Relaxed structures: P63mc InN(0001)B on R-3m GaGeTe(0001)

4 cells of InN(0001)B on 3 of GaGeTe(0001), with [2-1-10] along [10-10]; the film is strained by −0.8% and −0.8% in the plane and +0.7% along its normal. The learned potential PET-MAD placed the film on the substrate, for up to three pairs of terminations. DFT then relaxed up to 6 Å on each side of the interface, with the rest of the substrate held and the rest of the film rigid, and the same atoms of each slab alone.

The interface (12 Ga, 12 Ge, 32 In, 32 N and 12 Te atoms), relaxed in r2SCAN+rVV10:
100
Lattice="0 7.0215 0 -6.0808 -3.5107 0 0 0 57.6" pbc="T T F"
Te -4.046 0.002 6.802
Te -6.073 3.513 6.802
Te -2.019 3.513 6.802
Ga -6.074 1.173 8.058
Ga -2.021 1.173 8.058
Ga -4.047 4.684 8.058
Ge -6.08 1.17 10.481
Ge -2.026 1.17 10.481
Ge -4.053 4.681 10.481
Ge -2.027 -1.17 11.294
Ge -4.054 2.341 11.294
Ge 0 2.341 11.294
Ga -2.027 -1.17 13.718
Ga -4.054 2.341 13.718
Ga 0 2.341 13.718
Te -4.054 0 14.978
Te 0 0 14.978
Te -2.027 3.511 14.978
Te -2.027 -1.17 18.544
Te -4.054 2.341 18.544
Te 0 2.341 18.544
Ga -4.054 0 19.804
Ga 0 0 19.804
Ga -2.027 3.511 19.804
Ge -4.054 0 22.228
Ge 0 0 22.228
Ge -2.027 3.511 22.228
Ge -6.061 1.165 23.032
Ge -2.03 1.189 23.029
Ge -4.067 4.667 23.03
Ga -5.87 1.102 25.464
Ga -2.073 1.389 25.46
Ga -4.22 4.536 25.461
Te -2.028 -1.168 26.285
Te -0.003 2.343 26.825
Te -4.054 2.344 26.978
In -2.085 -1.169 29.096
N -3.962 -1.169 30.245
N -1.15 0.457 30.248
N -1.149 4.229 30.248
N -4.115 2.343 30.311
In -0.061 2.343 30.648
In -3.156 0.682 31.126
In -6.032 2.343 31.128
In -3.155 4.003 31.127
N -0.06 2.344 32.954
N -3.101 0.588 33.264
N -3.101 4.099 33.264
N -0.061 5.854 33.265
In -4.157 -1.167 33.873
In -1.054 0.625 33.873
In -4.115 2.343 33.934
In -1.053 4.063 33.873
N -4.115 -1.167 36.052
N -1.074 0.589 36.052
N -4.115 2.344 36.052
N -1.074 4.099 36.052
In -3.101 0.589 36.769
In -0.061 2.344 36.769
In -3.101 4.099 36.769
In -0.061 5.855 36.769
N -3.102 0.588 38.933
N -0.061 2.344 38.933
N -3.102 4.099 38.933
N -0.061 5.854 38.933
In -4.115 -1.167 39.649
In -1.075 0.589 39.649
In -4.115 2.344 39.649
In -1.075 4.099 39.649
N -4.115 -1.167 41.814
N -1.074 0.589 41.814
N -4.115 2.344 41.814
N -1.074 4.099 41.814
In -3.101 0.589 42.53
In -0.061 2.344 42.53
In -3.101 4.099 42.53
In -0.061 5.855 42.53
N -3.102 0.588 44.695
N -0.061 2.344 44.695
N -3.102 4.099 44.695
N -0.061 5.854 44.695
In -4.115 -1.167 45.411
In -1.075 0.589 45.411
In -4.115 2.344 45.411
In -1.075 4.099 45.411
N -1.076 4.098 47.541
N -4.121 -1.178 47.587
N -1.063 0.59 47.585
N -4.122 2.355 47.586
In -3.102 0.589 48.182
In -0.081 2.381 48.311
In -3.059 4.098 48.312
In -0.085 5.818 48.312
N -3.102 0.588 50.461
N -0.091 2.402 50.469
N -3.037 4.096 50.469
N -0.098 5.798 50.472
In -4.144 -1.222 50.797
In -1.014 0.593 50.8
In -4.15 2.397 50.796

The strained slab of P63mc InN(0001)B alone (32 In and 32 N atoms), relaxed in r2SCAN+rVV10:
64
Lattice="0 7.0215 0 -6.0808 -3.5107 0 0 0 35.84" pbc="T T F"
In -2.089 -1.164 7.04
N -3.969 -1.164 8.214
N -1.148 0.464 8.214
N -1.148 4.229 8.213
N -4.115 2.347 8.311
In -0.062 2.346 8.582
In -3.158 0.688 9.08
In -6.03 2.346 9.08
In -3.158 4.005 9.08
N -0.062 2.347 10.906
N -3.098 0.585 11.221
N -3.099 4.108 11.221
N -0.069 5.857 11.22
In -4.159 -1.164 11.828
In -1.053 0.629 11.828
In -1.053 4.064 11.828
In -4.115 2.347 11.878
N -4.115 -1.163 14.005
N -1.075 0.593 14.005
N -4.115 2.348 14.005
N -1.075 4.104 14.005
In -3.102 0.593 14.721
In -0.061 2.349 14.721
In -3.102 4.104 14.721
In -0.061 5.859 14.721
N -3.102 0.593 16.885
N -0.062 2.348 16.885
N -3.102 4.103 16.885
N -0.062 5.859 16.885
In -4.116 -1.162 17.601
In -1.075 0.593 17.601
In -4.116 2.348 17.601
In -1.075 4.104 17.601
N -4.115 -1.163 19.766
N -1.075 0.593 19.766
N -4.115 2.348 19.766
N -1.075 4.104 19.766
In -3.102 0.593 20.482
In -0.061 2.349 20.482
In -3.102 4.104 20.482
In -0.061 5.859 20.482
N -3.102 0.593 22.647
N -0.062 2.348 22.647
N -3.102 4.103 22.647
N -0.062 5.859 22.647
In -4.116 -1.162 23.363
In -1.075 0.593 23.363
In -4.116 2.348 23.363
In -1.075 4.104 23.363
N -4.122 -1.173 25.539
N -1.063 0.594 25.537
N -4.123 2.359 25.538
N -1.076 4.103 25.494
In -3.102 0.593 26.134
In -0.082 2.386 26.263
In -3.059 4.102 26.264
In -0.085 5.822 26.264
N -3.102 0.592 28.413
N -0.092 2.407 28.421
N -3.037 4.1 28.422
N -0.099 5.803 28.424
In -4.145 -1.218 28.749
In -4.151 2.401 28.748
In -1.014 0.597 28.752

The interface (12 Ga, 12 Ge, 32 In, 32 N and 12 Te atoms), relaxed in r2SCAN+rVV10:
100
Lattice="0 7.0215 0 -6.0808 -3.5107 0 0 0 57.6" pbc="T T F"
Te -4.046 0.002 6.564
Te -6.073 3.513 6.564
Te -2.019 3.513 6.564
Ga -6.074 1.173 7.821
Ga -2.021 1.173 7.821
Ga -4.047 4.684 7.821
Ge -6.08 1.17 10.244
Ge -2.026 1.17 10.244
Ge -4.053 4.681 10.244
Ge -2.027 -1.17 11.056
Ge -4.054 2.341 11.056
Ge 0 2.341 11.056
Ga -2.027 -1.17 13.481
Ga -4.054 2.341 13.481
Ga 0 2.341 13.481
Te -4.054 0 14.741
Te 0 0 14.741
Te -2.027 3.511 14.741
Te -2.027 -1.17 18.307
Te -4.054 2.341 18.307
Te 0 2.341 18.307
Ga -4.054 0 19.567
Ga 0 0 19.567
Ga -2.027 3.511 19.567
Ge -4.054 0 21.991
Ge 0 0 21.991
Ge -2.027 3.511 21.991
Ge -6.054 1.185 22.767
Ge -2.05 1.179 22.8
Ge -4.057 4.658 22.794
Ga -4.052 -2.303 25.237
Ga -1.972 1.189 25.248
Ga -0.019 4.654 25.192
Te -2.005 5.85 26.413
Te -6.066 -1.143 26.469
Te -4.057 2.362 26.604
N -4.091 2.504 28.697
N -4.117 -0.948 28.899
N -1.079 0.793 28.911
In -5.144 -2.685 29.51
In -5.261 0.716 29.539
In -1.948 2.627 29.528
In -2.138 -0.879 29.615
N -5.113 -2.739 31.695
N -5.132 0.806 31.707
N -2.094 2.557 31.701
N -2.086 -0.967 31.772
In -4.126 -0.97 32.412
In -1.06 0.798 32.408
In -4.111 2.548 32.427
In -1.075 4.303 32.438
N -4.114 -0.962 34.583
N -1.073 0.793 34.583
N -4.114 2.549 34.583
N -1.073 4.304 34.583
In -5.127 -2.717 35.299
In -2.087 -0.962 35.299
In -5.127 0.794 35.299
In -2.087 2.549 35.299
N -5.127 -2.717 37.464
N -2.086 -0.962 37.464
N -5.127 0.794 37.464
N -2.086 2.549 37.464
In -4.113 -0.962 38.18
In -1.073 0.794 38.18
In -4.113 2.549 38.18
In -1.073 4.304 38.18
N -4.114 -0.962 40.345
N -1.073 0.793 40.345
N -4.114 2.549 40.345
N -1.073 4.304 40.345
In -5.127 -2.717 41.061
In -2.087 -0.962 41.061
In -5.127 0.794 41.061
In -2.087 2.549 41.061
N -5.127 -2.717 43.225
N -2.086 -0.962 43.225
N -5.127 0.794 43.225
N -2.086 2.549 43.225
In -4.113 -0.962 43.941
In -1.073 0.794 43.941
In -4.113 2.549 43.941
In -1.073 4.304 43.941
N -4.141 -1.009 46.116
N -1.019 0.793 46.117
N -4.142 2.596 46.115
N -1.073 4.303 46.089
In -2.1 -0.94 46.725
In -5.1 0.793 46.728
In -2.101 2.525 46.727
In -5.127 -2.717 47.026
N -2.085 -0.968 48.871
N -5.136 0.794 48.875
N -2.087 2.556 48.874
In -1.075 4.303 49.203
N -5.126 -2.717 49.357
In -4.025 -0.81 49.845
In -1.247 0.793 49.846
In -4.027 2.395 49.851
N -3.097 0.791 51.012

The strained slab of P63mc InN(0001)B alone (32 In and 32 N atoms), relaxed in r2SCAN+rVV10:
64
Lattice="0 7.0215 0 -6.0808 -3.5107 0 0 0 35.84" pbc="T T F"
N -4.133 -0.976 6.901
N -1.044 0.807 6.9
N -4.134 2.59 6.897
In -5.13 -2.704 7.473
In -2.178 -0.797 7.505
In -4.957 0.808 7.505
In -2.179 2.409 7.505
N -5.13 -2.703 9.707
N -2.08 -0.964 9.678
N -5.149 0.808 9.677
N -2.08 2.58 9.677
In -4.125 -0.963 10.365
In -1.058 0.808 10.365
In -4.126 2.579 10.366
In -1.076 4.319 10.39
N -4.117 -0.947 12.541
N -1.076 0.808 12.541
N -4.117 2.564 12.541
N -1.076 4.319 12.541
In -5.13 -2.702 13.257
In -2.09 -0.947 13.257
In -5.13 0.809 13.257
In -2.09 2.564 13.257
N -5.13 -2.702 15.422
N -2.09 -0.947 15.422
N -5.13 0.809 15.422
N -2.09 2.564 15.422
In -4.116 -0.947 16.138
In -1.076 0.809 16.138
In -4.116 2.564 16.138
In -1.076 4.319 16.138
N -4.117 -0.947 18.302
N -1.076 0.808 18.302
N -4.117 2.564 18.302
N -1.076 4.319 18.302
In -5.13 -2.702 19.018
In -2.09 -0.947 19.018
In -5.13 0.809 19.018
In -2.09 2.564 19.018
N -5.13 -2.702 21.183
N -2.09 -0.947 21.183
N -5.13 0.809 21.183
N -2.09 2.564 21.183
In -4.116 -0.947 21.899
In -1.076 0.809 21.899
In -4.116 2.564 21.899
In -1.076 4.319 21.899
N -1.076 4.318 24.047
N -4.144 -0.994 24.074
N -1.022 0.807 24.075
N -4.145 2.611 24.072
In -2.103 -0.925 24.683
In -5.104 0.808 24.686
In -2.104 2.54 24.685
In -5.13 -2.703 24.984
N -2.088 -0.954 26.829
N -5.139 0.809 26.833
N -2.09 2.571 26.832
In -1.078 4.318 27.161
N -5.129 -2.702 27.314
In -4.028 -0.795 27.803
In -1.25 0.807 27.803
In -4.03 2.41 27.809
N -3.1 0.806 28.969
